Relaxed surfaces of SrCa3Lu8O16 (P-4m2)

Miller indices refer to the conventional cell with roughly a = 6.7 Å, c = 9.5 Å. A slab's termination, or an adsorbate's site, needn't be the most stable one. Unless it was free, the lattice is the bulk crystal's, which may come from another functional.

A (001) slab (12 Ca, 32 Lu, 64 O and 4 Sr atoms), relaxed in r2SCAN with the first 58 atoms held:
112
Lattice="6.6966 0 0 0 13.3932 0 0 0 34.349" pbc="T T F"
Ca 3.348 3.348 12.437
Ca 3.348 10.045 12.437
O 0 1.48 13.503
O 0 5.217 13.503
O 0 8.177 13.503
O 0 11.913 13.503
Lu 1.684 0 13.602
Lu 5.013 0 13.602
Lu 1.684 6.697 13.602
Lu 5.013 6.697 13.602
O 3.348 1.495 13.732
O 3.348 5.202 13.732
O 3.348 8.191 13.732
O 3.348 11.898 13.732
Ca 0 3.348 14.798
Ca 0 10.045 14.798
O 1.918 0 15.798
O 4.779 0 15.798
O 1.918 6.697 15.798
O 4.779 6.697 15.798
Lu 3.348 1.681 15.969
Lu 3.348 5.015 15.969
Lu 3.348 8.378 15.969
Lu 3.348 11.712 15.969
O 1.847 3.348 16.132
O 4.849 3.348 16.132
O 1.847 10.045 16.132
O 4.849 10.045 16.132
Sr 0 0 17.175
Sr 0 6.697 17.175
O 3.348 1.847 18.217
O 3.348 4.849 18.217
O 3.348 8.544 18.217
O 3.348 11.546 18.217
Lu 1.681 3.348 18.38
Lu 5.015 3.348 18.38
Lu 1.681 10.045 18.38
Lu 5.015 10.045 18.38
O 0 1.918 18.551
O 0 4.779 18.551
O 0 8.615 18.551
O 0 11.475 18.551
Ca 3.348 0 19.551
Ca 3.348 6.697 19.551
O 1.495 3.348 20.617
O 5.202 3.348 20.617
O 1.495 10.045 20.617
O 5.202 10.045 20.617
Lu 0 1.684 20.747
Lu 0 5.013 20.747
Lu 0 8.38 20.747
Lu 0 11.709 20.747
O 1.48 0 20.846
O 5.217 0 20.846
O 1.48 6.697 20.846
O 5.217 6.697 20.846
Ca 3.348 3.348 21.912
Ca 3.348 10.045 21.912
Sr 1.253 0 8.19
O 3.142 1.76 8.788
O 3.143 11.633 8.788
O 0.003 1.806 9.04
Lu 4.942 3.268 9.038
O 3.356 4.677 8.973
O 3.356 8.716 8.973
Lu 4.942 10.126 9.038
O 0.003 11.588 9.04
Lu 1.687 3.409 9.072
O 6.609 4.625 9.09
O 6.609 8.768 9.09
Lu 1.687 9.984 9.072
Ca 3.347 6.697 9.94
Ca 3.559 0 10.15
O 5.186 3.254 11.149
O 5.186 10.14 11.149
O 1.467 3.357 11.185
Lu 6.65 5.062 11.214
Lu 6.65 8.331 11.214
O 1.467 10.037 11.185
O 1.539 0 11.315
Lu 0.038 1.671 11.285
Lu 0.038 11.722 11.285
O 5.301 0 11.435
O 1.447 6.697 11.351
O 5.172 6.697 11.383
O 0 11.97 22.908
O 0 1.497 22.963
O 0 5.205 22.968
Lu 1.655 0.032 23.121
Lu 5.041 0.032 23.12
Lu 1.653 6.655 23.075
Lu 5.043 6.655 23.075
O 3.348 8.147 23.135
O 0 8.18 23.11
O 3.348 1.484 23.193
O 3.348 5.219 23.198
O 3.348 11.846 23.216
Ca -0.001 10.332 24.285
Ca 0 3.297 24.406
Lu 3.348 8.408 25.218
O 1.968 13.298 25.25
O 4.728 13.298 25.25
Lu 3.348 1.666 25.341
Lu 3.348 4.901 25.316
O 1.897 6.715 25.323
O 4.799 6.716 25.323
Lu 3.348 11.683 25.33
O 1.954 3.329 25.441
O 4.741 3.329 25.441
O 1.813 9.857 25.546
O 4.881 9.859 25.545
Sr 0 7.892 26.082

A (001) slab (6 Ca, 16 Lu, 32 O and 2 Sr atoms), relaxed in r2SCAN with the first 28 atoms held:
56
Lattice="6.6966 0 0 0 6.6966 0 0 0 33.3069" pbc="T T F"
Ca 3.348 3.348 12.437
O 1.48 0 13.503
O 5.217 0 13.503
Lu 0 1.684 13.602
Lu 0 5.013 13.602
O 1.495 3.348 13.732
O 5.202 3.348 13.732
Ca 3.348 0 14.798
O 0 1.918 15.798
O 0 4.779 15.798
Lu 1.681 3.348 15.969
Lu 5.015 3.348 15.969
O 3.348 1.847 16.132
O 3.348 4.849 16.132
Sr 0 0 17.175
O 1.847 3.348 18.217
O 4.849 3.348 18.217
Lu 3.348 1.681 18.38
Lu 3.348 5.015 18.38
O 1.918 0 18.551
O 4.779 0 18.551
Ca 0 3.348 19.551
O 3.348 1.495 20.617
O 3.348 5.202 20.617
Lu 1.684 0 20.747
Lu 5.013 0 20.747
O 0 1.48 20.846
O 0 5.217 20.846
Sr 0 0 7.739
O 1.914 3.348 8.905
O 4.783 3.348 8.905
O 1.9 0 9.013
O 4.797 0 9.013
Lu 3.348 1.754 9.037
Lu 3.348 4.943 9.037
Ca 0 3.348 10.076
O 3.348 1.474 11.139
O 3.348 5.223 11.139
Lu 1.658 0 11.298
Lu 5.038 0 11.298
O 0 1.461 11.348
O 0 5.235 11.348
Ca 3.348 3.348 21.961
O 1.496 0 22.94
O 5.201 0 22.94
Lu 0 1.645 23.12
Lu 0 5.052 23.12
O 1.469 3.348 23.169
O 5.227 3.348 23.169
Ca 3.348 0 24.374
O 0 1.988 25.257
Lu 1.717 3.348 25.305
Lu 4.979 3.348 25.305
O 0 4.708 25.257
O 3.348 1.968 25.379
O 3.348 4.728 25.379

A (211) slab (12 Ca, 32 Lu, 64 O and 4 Sr atoms), relaxed in r2SCAN with the first 44 atoms held:
112
Lattice="11.6022 0 0 -3.8719 12.8243 0 0 0 26.8353" pbc="T T F"
O 1.124 5.315 11.717
O -0.017 9.007 11.705
O -0.879 11.801 11.747
O 7.952 2.381 11.836
O 1.949 2.51 11.757
O 6.009 8.819 11.82
O 6.858 5.576 12.053
O 4.989 11.981 12.132
Ca 5.797 1.751 12.221
Ca 3.873 8.156 12.226
Lu 9.692 1.159 12.584
Lu 2.917 4.356 12.578
Lu 8.685 4.377 12.568
Lu 7.713 7.579 12.579
Lu 0.948 10.797 12.58
Lu 6.782 10.778 12.595
Ca 1.936 0.581 12.937
Sr 0 6.994 12.937
O 10.521 3.184 13.104
O 8.604 9.574 13.093
O 9.371 6.335 13.341
O 7.539 12.752 13.338
O 4.739 3.364 13.424
O 3.853 6.217 13.413
O 2.784 9.777 13.399
O 1.948 12.632 13.411
Lu 5.792 5.261 13.998
Lu 3.879 11.641 14.018
O 8.861 0.651 14.572
O 7.72 4.343 14.56
O 6.858 7.137 14.602
O 5.814 10.67 14.613
O 2.144 4.155 14.675
O 0.215 10.541 14.691
O 2.993 0.912 14.908
O 1.124 7.318 14.988
Ca 0.008 3.492 15.081
Ca -1.941 9.912 15.077
Lu 3.848 2.916 15.434
Lu 8.685 6.133 15.436
Lu 1.955 9.32 15.439
Lu 0.948 12.538 15.423
Lu 6.782 12.517 15.434
Lu 2.917 6.114 15.45
O 4.129 3.052 7.892
O 2.384 9.752 8.131
Lu 3.991 8.515 8.432
Lu 5.885 2.197 8.452
O 7.749 1.07 8.734
O 5.773 7.32 8.944
O 5.233 10.076 8.919
O 6.999 3.774 9.169
O 2.074 0.69 9.277
O 1.091 3.924 9.274
O 0.219 7.116 9.267
O -0.846 10.348 9.267
Lu 2.877 2.698 9.49
Ca -1.79 6.413 9.486
Ca -3.793 12.804 9.482
Lu 0.962 9.164 9.552
Sr 3.721 11.713 9.687
Lu 8.655 2.622 9.816
Lu 1.841 5.853 9.824
Lu 6.753 8.968 9.813
Lu -0.152 12.3 9.835
Ca 5.705 5.359 9.988
O 4.845 1.415 10.151
O 2.923 7.827 10.167
O 10.521 1.579 10.563
O 9.717 4.478 10.596
O 3.631 4.667 10.561
O 8.626 7.98 10.579
O 7.748 10.869 10.598
O 1.611 11.128 10.6
Lu 0.069 3.428 11.076
Lu -1.897 9.886 11.067
Sr 7.852 2.396 15.849
Ca 5.885 8.794 15.805
O 4.724 4.884 15.981
O 2.773 11.312 15.997
O -1.092 5.139 16.247
O -0.031 1.568 16.258
O -1.938 7.99 16.255
O -3.009 11.539 16.267
O 5.608 1.582 16.383
O 3.775 7.964 16.415
Lu 1.887 0.622 16.875
Lu -0.032 7.042 16.895
O 1.821 5.991 17.38
O -0.122 12.44 17.374
O 3.106 2.437 17.581
O 7.953 5.901 17.595
O 1.234 8.807 17.607
O 6.004 12.346 17.599
Ca 5.735 5.672 17.784
O 6.937 9.066 17.76
Ca 3.798 12.031 17.828
O 8.938 2.692 17.955
Lu 4.81 1.16 18.25
Lu 10.775 1.58 18.241
Lu 9.842 4.667 18.219
Lu 8.782 7.971 18.204
Lu 7.833 11.059 18.195
Lu 2.91 7.517 18.262
Ca 2.111 4.188 18.633
O 0.819 0.232 18.716
O -1.127 6.69 18.725
O -0.019 3.511 18.762
Sr 0.143 10.592 18.826
O -2.126 9.873 18.877
O 3.978 5.945 19.081
O 2.07 12.479 19.105

A (103) slab (12 Ca, 32 Lu, 64 O and 4 Sr atoms), relaxed in r2SCAN with the first 44 atoms held:
112
Lattice="6.6966 0 0 0 22.2118 0 0 0 26.847" pbc="T T F"
O 1.918 3.454 11.704
O 4.779 3.454 11.704
O 3.348 8.872 11.822
O 1.495 14.595 11.778
O 5.202 14.595 11.778
O 0 19.969 11.853
O 3.348 20.08 12.053
Ca 0 -0.001 12.227
O 0 8.95 12.155
Ca 3.348 11.112 12.241
Lu 3.348 2.006 12.575
Lu 1.681 7.584 12.611
Lu 5.015 7.584 12.611
Lu 0 13.145 12.605
Lu 1.684 18.673 12.574
Lu 5.013 18.673 12.574
Sr 0 4.041 12.948
Ca 3.348 15.147 12.948
O 3.348 6.157 13.103
O 0 17.292 13.115
O 3.348 17.376 13.328
O 1.847 0.568 13.434
O 4.849 0.568 13.434
O 0 6.363 13.375
O 1.48 11.664 13.413
O 5.217 11.664 13.413
Lu 0 10.099 14.041
Lu 3.348 21.203 13.997
O 1.495 8.538 14.634
O 5.202 8.538 14.634
O 1.918 19.609 14.56
O 4.779 19.609 14.56
O 3.348 2.815 14.679
O 0 13.912 14.709
O 3.348 14.023 14.91
O 0 2.894 15.011
Ca 3.348 5.055 15.098
Ca 0 16.154 15.084
Lu 1.684 12.616 15.43
Lu 5.013 12.616 15.43
Lu 3.348 18.161 15.432
Lu 1.681 1.527 15.467
Lu 5.015 1.527 15.467
Lu 0 7.088 15.461
O 1.621 1.254 7.89
O 1.384 12.11 8.103
Lu 2.974 10.855 8.418
Lu 0.318 22.041 8.496
O 4.602 9.427 8.768
O 5.364 20.62 8.931
O 1.836 9.251 9.001
O 1.537 20.508 9.139
O 0.038 3.875 9.33
O 3.44 3.894 9.254
O 3.269 14.918 9.255
O 6.588 14.984 9.306
Lu 1.747 2.539 9.503
Ca 0.011 5.995 9.481
Lu 1.551 13.595 9.549
Ca 3.346 17.038 9.505
Lu 5.081 2.63 9.805
Lu 3.375 8.09 9.814
Sr 6.567 10.204 9.813
Lu 6.679 19.25 9.833
Lu 4.929 13.744 9.865
Ca 3.468 21.247 9.958
O 3.412 12.077 10.139
O 6.656 1.044 10.21
O 3.438 1.22 10.549
O 1.838 6.602 10.615
O 4.873 6.618 10.614
O 6.581 12.429 10.623
O 1.5 17.71 10.576
O 5.2 17.719 10.581
Lu 3.3 5.005 11.071
Lu 0.056 16.122 11.098
Ca 3.305 8.973 15.814
Sr 0.031 20.094 15.844
O 3.325 0.121 15.996
O 0.013 11.248 16.005
O 5.262 5.592 16.26
O 1.529 5.658 16.262
O 4.808 16.703 16.271
O 1.811 16.759 16.272
O 3.493 11.24 16.375
O 6.558 0.244 16.462
Lu 0.099 4.081 16.907
Lu 3.266 15.168 16.882
O 5.224 2.643 17.407
O 4.763 13.662 17.379
O 1.445 2.382 17.623
O 0.032 7.848 17.614
O 1.928 13.455 17.556
O 3.328 18.968 17.595
Ca 6.066 9.975 17.73
O 3.47 7.896 17.789
Ca 3.758 21.166 17.835
O 6.617 18.986 17.94
Lu 5.01 6.393 18.212
Lu 1.785 6.492 18.208
Lu 3.597 12.179 18.233
Lu 5.042 17.508 18.234
Lu 1.574 17.569 18.239
Lu 6.372 1.177 18.308
Ca 3.405 2.888 18.655
O 0.08 5.238 18.734
O 3.289 16.304 18.726
O 3.37 5.138 18.787
Sr 6.618 13.899 18.817
O 6.673 16.277 18.853
O 4.555 0.576 19.093
O 5.349 11.538 19.107
